Relaxed structures: P-31m Ta2N(0001) on Pn-3m SiC2N4(111)

3 cells of Ta2N(0001) on 1 of SiC2N4(111), with [10-10] along [10-1]; the film is strained by +2.7% and +2.7% in the plane and −2.8% along its normal. The learned potential PET-MAD placed the film on the substrate, for up to three pairs of terminations. DFT then relaxed up to 6 Å on each side of the interface, with the rest of the substrate held and the rest of the film rigid, and the same atoms of each slab alone.

The strained slab of P-31m Ta2N(0001) alone (27 N and 54 Ta atoms), relaxed in r2SCAN+rVV10:
81
Lattice="9.3895 0 0 -4.6948 8.1316 0 0 0 25.92" pbc="T T F"
Ta 3.151 2.507 6.544
Ta 0.074 2.612 6.545
Ta 6.18 2.627 6.548
Ta -1.544 5.218 6.545
Ta 1.486 5.338 6.548
Ta 4.768 5.324 6.545
Ta 3.151 7.928 6.545
Ta -3.209 8.049 6.548
Ta 0.074 8.034 6.545
N 7.83 1.678 7.649
N 3.135 4.389 7.649
N -1.56 7.099 7.649
Ta -0.001 0.778 8.861
Ta 3.135 0.761 8.853
Ta 6.276 0.781 8.853
Ta -1.56 3.472 8.853
Ta 1.581 3.492 8.853
Ta 4.694 3.489 8.861
Ta -3.114 6.202 8.853
Ta -0.001 6.199 8.861
Ta 3.135 6.182 8.853
N 1.571 1.679 10.069
N 4.699 1.677 10.068
N 0.004 4.388 10.068
N 6.265 4.39 10.069
N 1.571 7.1 10.069
N 4.699 7.098 10.068
Ta -0.005 2.574 11.292
Ta 3.137 2.595 11.292
Ta 6.272 2.578 11.289
Ta -1.558 5.305 11.292
Ta 1.577 5.288 11.289
Ta 4.69 5.284 11.292
Ta -3.118 7.999 11.289
Ta -0.005 7.995 11.292
Ta 3.137 8.016 11.292
N 7.824 1.682 12.492
N 3.129 4.392 12.492
N -1.566 7.103 12.492
Ta 0.006 0.776 13.674
Ta 3.127 0.787 13.672
Ta 6.251 0.773 13.671
Ta -1.568 3.498 13.672
Ta 1.556 3.484 13.671
Ta 4.701 3.486 13.674
Ta -3.139 6.195 13.671
Ta 0.006 6.197 13.674
Ta 3.126 6.208 13.672
N 1.564 1.684 14.883
N 4.691 1.684 14.881
N -0.003 4.394 14.881
N 6.258 4.395 14.883
N 1.564 7.105 14.883
N 4.691 7.105 14.881
Ta 0.003 2.59 16.088
Ta 3.131 2.586 16.09
Ta 6.256 2.59 16.086
Ta -1.564 5.297 16.09
Ta 1.561 5.3 16.086
Ta 4.698 5.3 16.088
Ta -3.134 8.011 16.086
Ta 0.003 8.011 16.088
Ta 3.131 8.007 16.09
N 7.824 1.689 17.268
N 3.129 4.399 17.268
N -1.565 7.11 17.268
Ta 0.048 0.754 18.441
Ta 3.127 0.838 18.438
Ta 6.208 0.753 18.438
Ta -1.568 3.548 18.438
Ta 1.513 3.463 18.438
Ta 4.742 3.464 18.441
Ta -3.182 6.174 18.438
Ta 0.048 6.175 18.441
Ta 3.127 6.259 18.438
N 1.565 1.686 19.311
N 4.695 1.686 19.31
N 0 4.396 19.31
N 6.26 4.397 19.311
N 1.565 7.107 19.311
N 4.695 7.107 19.31

The interface (20 C, 67 N, 10 Si and 54 Ta atoms), relaxed in r2SCAN+rVV10:
151
Lattice="9.3895 0 0 -4.6948 8.1316 0 0 0 44.8" pbc="T T F"
N 8.793 0.703 6.648
C 9.077 0.356 7.743
C 7.084 3.463 7.947
N -1.151 3.871 7.883
N 6.001 3.001 7.964
C 2.34 4.25 8.145
N 1.425 5.08 8.098
Si -0.212 5.194 8.119
N -0.926 6.671 8.12
N 3.278 3.529 8.166
C -0.659 7.87 8.22
N 4.189 0.91 8.276
Si 4.546 2.525 8.716
N -4.589 8.114 8.882
N 4.724 2.707 10.333
Si 0.005 -0.001 10.515
N 3.327 7.348 11.147
N -0.004 1.574 11.153
N -3.327 7.349 11.158
C 0 2.711 11.53
C 4.695 2.711 11.53
C -2.347 6.776 11.53
C 2.347 6.776 11.53
N 0 3.844 11.931
N -1.366 6.21 11.931
N 1.366 6.21 11.931
Si 0 5.421 12.488
N 4.695 2.711 12.732
N 0 5.421 14.161
Si 4.695 2.711 14.405
N 3.329 1.922 14.963
N 6.061 1.922 14.963
N 4.695 4.288 14.963
C 2.347 1.355 15.363
C 7.042 1.355 15.363
C 0 5.421 15.363
C 4.695 5.421 15.363
N 1.366 0.789 15.764
N 8.024 0.789 15.764
N 4.695 6.554 15.764
Si 0 0 16.322
N 0 5.421 16.565
N 0 0 17.995
Si 0 5.421 18.238
N -1.366 4.632 18.796
N 1.366 4.632 18.796
N 0 6.998 18.796
C 0 0 19.196
C 4.695 0 19.196
C -2.347 4.066 19.196
C 2.347 4.066 19.196
N 4.69 1.14 19.569
N 3.333 3.523 19.617
N 6.069 3.501 19.615
Si 4.695 2.71 20.121
N 0.017 0.09 20.401
N 4.679 2.637 21.824
N -3.477 6.152 21.803
Si 4.748 7.384 21.864
N 3.213 6.703 22.105
C -2.48 5.594 22.208
C 2.221 6.03 22.282
N 1.192 5.403 22.417
N -1.524 4.953 22.576
N 0.136 2.761 22.866
C 4.556 2.29 22.952
N 0.488 0.355 23.13
Si -0.013 4.464 23.256
C 0.416 1.645 23.451
N 4.42 1.966 24.151
N -1.813 7.332 24.391
N 7.424 1.791 24.453
N 3.01 4.581 24.516
Ta 1.265 0.138 25.077
Ta -0.311 2.751 25.287
Ta -1.869 5.565 25.32
Ta 4.345 0.044 25.375
Ta 7.445 0.106 25.448
Ta 2.83 2.828 25.422
Ta 6.075 2.783 25.401
Ta 1.39 5.479 25.38
Ta 4.36 5.612 25.475
N 1.253 1.859 26.546
N 5.971 4.608 26.591
N 1.237 7.285 26.619
Ta -0.303 0.928 27.66
Ta 2.834 0.952 27.701
Ta 5.967 0.97 27.748
Ta -1.852 3.684 27.73
Ta 1.247 3.684 27.717
Ta 4.394 3.686 27.734
Ta -0.322 6.385 27.715
Ta -3.42 6.383 27.752
Ta 2.8 6.364 27.758
N 7.539 1.867 28.939
N 4.37 1.87 28.951
N -0.302 4.586 28.959
N 2.821 4.562 28.951
N -1.857 7.298 28.95
N 4.393 7.298 28.959
Ta 1.261 0.056 30.18
Ta 4.384 0.064 30.179
Ta 7.524 0.065 30.18
Ta -0.311 2.775 30.179
Ta 2.83 2.775 30.18
Ta 5.955 2.766 30.18
Ta -1.865 5.486 30.18
Ta 1.261 5.477 30.18
Ta 4.384 5.486 30.179
N 1.261 1.868 31.364
N 5.955 4.578 31.364
N 1.26 7.289 31.364
Ta -0.312 0.959 32.543
Ta 2.832 0.962 32.546
Ta 5.953 0.973 32.544
Ta -1.863 3.672 32.546
Ta 1.258 3.683 32.544
Ta 4.382 3.67 32.543
Ta -3.437 6.394 32.544
Ta -0.312 6.38 32.543
Ta 2.832 6.383 32.546
N 4.39 1.869 33.753
N 7.517 1.868 33.752
N -0.305 4.58 33.753
N 2.822 4.579 33.752
N -1.872 7.289 33.752
N 4.39 7.29 33.753
Ta 1.26 0.049 34.974
Ta 4.38 0.069 34.97
Ta 7.534 0.066 34.975
Ta -0.315 2.78 34.97
Ta 2.839 2.777 34.975
Ta 5.955 2.76 34.974
Ta -1.856 5.487 34.975
Ta 1.26 5.47 34.974
Ta 4.38 5.49 34.97
N 1.26 1.871 36.126
N 5.954 4.582 36.126
N 1.26 7.292 36.126
Ta -0.337 0.904 37.265
Ta 2.89 0.968 37.27
Ta 5.916 1.022 37.268
Ta 4.358 3.615 37.265
Ta -1.805 3.678 37.27
Ta 1.221 3.732 37.268
Ta -0.336 6.325 37.265
Ta -3.474 6.442 37.268
Ta 2.89 6.389 37.27
N 4.392 1.871 38.205
N -0.303 4.581 38.205
N 4.392 7.292 38.205

The strained slab of P-31m Ta2N(0001) alone (27 N and 54 Ta atoms), relaxed in r2SCAN+rVV10:
81
Lattice="9.3895 0 0 -4.6948 8.1316 0 0 0 26.88" pbc="T T F"
N 7.608 1.978 6.548
N 2.913 4.689 6.548
N -1.782 7.399 6.548
Ta 1.392 0.12 7.489
Ta 4.421 0.141 7.49
Ta 7.603 0.243 7.483
Ta 6.087 2.83 7.489
Ta -0.274 2.852 7.49
Ta 2.908 2.954 7.483
Ta 1.392 5.541 7.489
Ta 4.421 5.563 7.49
Ta -1.787 5.664 7.483
N 1.343 1.973 8.681
N 6.038 4.684 8.681
N 1.344 7.394 8.681
Ta -0.223 1.077 9.802
Ta 2.916 1.064 9.793
Ta 6.049 1.074 9.804
Ta -1.779 3.775 9.793
Ta 1.354 3.784 9.804
Ta 4.471 3.788 9.802
Ta -3.341 6.495 9.804
Ta -0.223 6.498 9.802
Ta 2.916 6.485 9.793
N 4.474 1.974 11.039
N 7.604 1.976 11.026
N -0.221 4.684 11.039
N 2.91 4.686 11.026
N -1.785 7.397 11.026
N 4.474 7.395 11.039
Ta 1.342 0.163 12.258
Ta 4.465 0.171 12.257
Ta 7.606 0.172 12.257
Ta -0.23 2.882 12.257
Ta 2.911 2.882 12.257
Ta 6.037 2.873 12.258
Ta -1.784 5.593 12.257
Ta 1.342 5.584 12.258
Ta 4.465 5.593 12.257
N 1.342 1.975 13.441
N 6.037 4.685 13.441
N 1.342 7.396 13.441
Ta -0.231 1.066 14.621
Ta 2.914 1.069 14.624
Ta 6.034 1.08 14.622
Ta -1.781 3.779 14.624
Ta 1.339 3.79 14.622
Ta 4.464 3.777 14.621
Ta -3.355 6.501 14.622
Ta -0.231 6.487 14.621
Ta 2.914 6.489 14.624
N 4.471 1.976 15.831
N 7.599 1.975 15.83
N -0.223 4.687 15.831
N 2.904 4.686 15.83
N -1.791 7.396 15.83
N 4.471 7.397 15.831
Ta 4.461 0.176 17.048
Ta -0.234 2.887 17.048
Ta 4.461 5.597 17.048
Ta 1.342 0.156 17.052
Ta 7.615 0.173 17.052
Ta 2.921 2.884 17.052
Ta 6.036 2.867 17.052
Ta -1.774 5.594 17.052
Ta 1.342 5.577 17.052
N 1.341 1.978 18.204
N 6.036 4.689 18.204
N 1.341 7.399 18.204
Ta -0.255 1.011 19.343
Ta 2.971 1.075 19.348
Ta 5.997 1.129 19.346
Ta 4.44 3.722 19.343
Ta -1.723 3.785 19.348
Ta 1.302 3.839 19.346
Ta -0.255 6.432 19.343
Ta -3.392 6.55 19.346
Ta 2.971 6.496 19.348
N 4.473 1.978 20.283
N -0.222 4.688 20.283
N 4.473 7.399 20.283

The strained slab of P-31m Ta2N(0001) alone (27 N and 54 Ta atoms), relaxed in r2SCAN+rVV10:
81
Lattice="9.3895 0 0 -4.6948 8.1316 0 0 0 25.92" pbc="T T F"
N 3.878 1.055 6.509
N 7.007 1.054 6.508
N -0.817 3.765 6.509
N 2.312 3.765 6.508
N -2.383 6.475 6.508
N 3.878 6.476 6.509
Ta 2.369 0.118 7.394
Ta 8.517 0.12 7.391
Ta 5.442 0.214 7.391
Ta 3.822 2.83 7.391
Ta 7.064 2.829 7.394
Ta 0.747 2.925 7.391
Ta -0.873 5.541 7.391
Ta 2.369 5.539 7.394
Ta 5.442 5.635 7.391
N 0.746 1.055 8.625
N 5.441 3.765 8.625
N 0.746 6.476 8.625
Ta -0.821 1.96 9.784
Ta 2.312 1.959 9.785
Ta 5.441 1.958 9.785
Ta -2.382 4.67 9.785
Ta 0.746 4.668 9.785
Ta 3.874 4.67 9.784
Ta -3.948 7.378 9.785
Ta -0.821 7.381 9.784
Ta 2.312 7.38 9.785
N 3.879 1.056 11.014
N 7.007 1.052 11.014
N -0.816 3.766 11.014
N 2.313 3.763 11.014
N -2.382 6.473 11.014
N 3.879 6.476 11.014
Ta 2.32 0.147 12.244
Ta 8.569 0.146 12.245
Ta 5.444 0.156 12.244
Ta 0.749 2.867 12.244
Ta 3.874 2.857 12.245
Ta 7.014 2.857 12.244
Ta -0.82 5.567 12.245
Ta 2.32 5.568 12.244
Ta 5.444 5.577 12.244
N 0.749 1.052 13.428
N 5.444 3.763 13.428
N 0.749 6.473 13.428
Ta 5.445 1.949 14.611
Ta -0.824 1.96 14.608
Ta 2.32 1.962 14.609
Ta -2.374 4.673 14.609
Ta 0.75 4.659 14.611
Ta 3.871 4.671 14.608
Ta -3.945 7.37 14.611
Ta -0.824 7.381 14.608
Ta 2.32 7.383 14.609
N 3.878 1.055 15.816
N 7.01 1.054 15.817
N -0.817 3.766 15.816
N 2.315 3.765 15.817
N -2.379 6.475 15.817
N 3.878 6.476 15.816
Ta 2.324 0.145 17.038
Ta 8.564 0.144 17.039
Ta 5.444 0.159 17.034
Ta 0.749 2.87 17.034
Ta 3.869 2.854 17.039
Ta 7.019 2.856 17.038
Ta -0.826 5.565 17.039
Ta 2.324 5.566 17.038
Ta 5.444 5.58 17.034
N 0.75 1.053 18.213
N 5.444 3.764 18.213
N 0.75 6.474 18.213
Ta 5.445 1.879 19.311
Ta -0.877 1.996 19.306
Ta 2.377 2.003 19.307
Ta 0.751 4.59 19.311
Ta -2.317 4.714 19.307
Ta 3.818 4.707 19.306
Ta -3.944 7.301 19.311
Ta -0.877 7.418 19.306
Ta 2.377 7.424 19.307
